Relaxed crystal structures

Ce2RuN3 (Immm), relaxed in r2SCAN:
{"group": "Immm", "cell": {"a": 3.478, "b": 3.799, "c": 12.615}, "sites": [["Ce", "4i", 0, 0, 0.352], ["Ru", "2a", 0, 0, 0], ["N", "2d", 0.5, 0, 0.5], ["N", "4i", 0, 0, 0.17]]}

CeRu3C (Pm-3m), relaxed in r2SCAN:
{"group": "Pm-3m", "cell": {"a": 4.156}, "sites": [["Ce", "1a", 0, 0, 0], ["Ru", "3c", 0, 0.5, 0.5], ["C", "1b", 0.5, 0.5, 0.5]]}

Ce2RuCN2 (Immm), relaxed in r2SCAN:
{"group": "Immm", "cell": {"a": 3.465, "b": 3.823, "c": 12.773}, "sites": [["Ce", "4i", 0, 0, 0.3504], ["Ru", "2a", 0, 0, 0], ["C", "2d", 0.5, 0, 0.5], ["N", "4i", 0, 0, 0.1696]]}

Ce2RuN3H (Immm), relaxed in r2SCAN:
{"group": "Immm", "cell": {"a": 3.529, "b": 3.872, "c": 12.5}, "sites": [["Ce", "4i", 0, 0, 0.3521], ["Ru", "2a", 0, 0, 0], ["N", "2d", 0.5, 0, 0.5], ["N", "4i", 0, 0, 0.1722], ["H", "2b", 0.5, 0, 0]]}

Ce2RuN4 (I4/mmm), relaxed in r2SCAN:
{"group": "I4/mmm", "cell": {"a": 3.851, "c": 12.129}, "sites": [["Ce", "4e", 0, 0, 0.3563], ["Ru", "2a", 0, 0, 0], ["N", "4c", 0, 0.5, 0], ["N", "4e", 0, 0, 0.1778]]}

Ce2RuN4 (I4/mmm), relaxed in r2SCAN:
{"group": "I4/mmm", "cell": {"a": 3.88, "c": 12.766}, "sites": [["Ce", "4e", 0, 0, 0.3425], ["Ru", "2a", 0, 0, 0], ["N", "4c", 0, 0.5, 0], ["N", "4d", 0, 0.5, 0.25]]}

CeRuC2 (Amm2), relaxed in r2SCAN:
{"group": "Amm2", "cell": {"a": 3.718, "b": 4.76, "c": 6.35}, "sites": [["Ce", "2a", 0, 0, 0], ["Ru", "2b", 0.5, 0, 0.6233], ["C", "4e", 0.5, 0.1448, 0.3055]]}

CeRuH3 (Pm-3m), relaxed in r2SCAN:
{"group": "Pm-3m", "cell": {"a": 3.737}, "sites": [["Ce", "1a", 0, 0, 0], ["Ru", "1b", 0.5, 0.5, 0.5], ["H", "3c", 0, 0.5, 0.5]]}

CeRuBN (P4/nmm), relaxed in r2SCAN:
{"group": "P4/nmm", "origin": 2, "cell": {"a": 3.735, "c": 7.673}, "sites": [["Ce", "2c", 0.25, 0.25, 0.6689], ["Ru", "2a", 0.75, 0.25, 0], ["B", "2c", 0.25, 0.25, 0.1601], ["N", "2c", 0.25, 0.25, 0.3536]]}

CeRuN2 (P4/mmm), relaxed in r2SCAN:
{"group": "P4/mmm", "cell": {"a": 3.939, "c": 3.315}, "sites": [["Ce", "1d", 0.5, 0.5, 0.5], ["Ru", "1a", 0, 0, 0], ["N", "2f", 0, 0.5, 0]]}

CeRuN2H (P4/mmm), relaxed in r2SCAN:
{"group": "P4/mmm", "cell": {"a": 3.973, "c": 3.454}, "sites": [["Ce", "1d", 0.5, 0.5, 0.5], ["Ru", "1a", 0, 0, 0], ["N", "2f", 0, 0.5, 0], ["H", "1b", 0, 0, 0.5]]}

CeRuSi3 (I4mm), relaxed in r2SCAN:
{"group": "I4mm", "cell": {"a": 4.194, "c": 9.944}, "sites": [["Ce", "2a", 0, 0, 0], ["Ru", "2a", 0, 0, 0.6601], ["Si", "2a", 0, 0, 0.4247], ["Si", "4b", 0, 0.5, 0.2673]]}
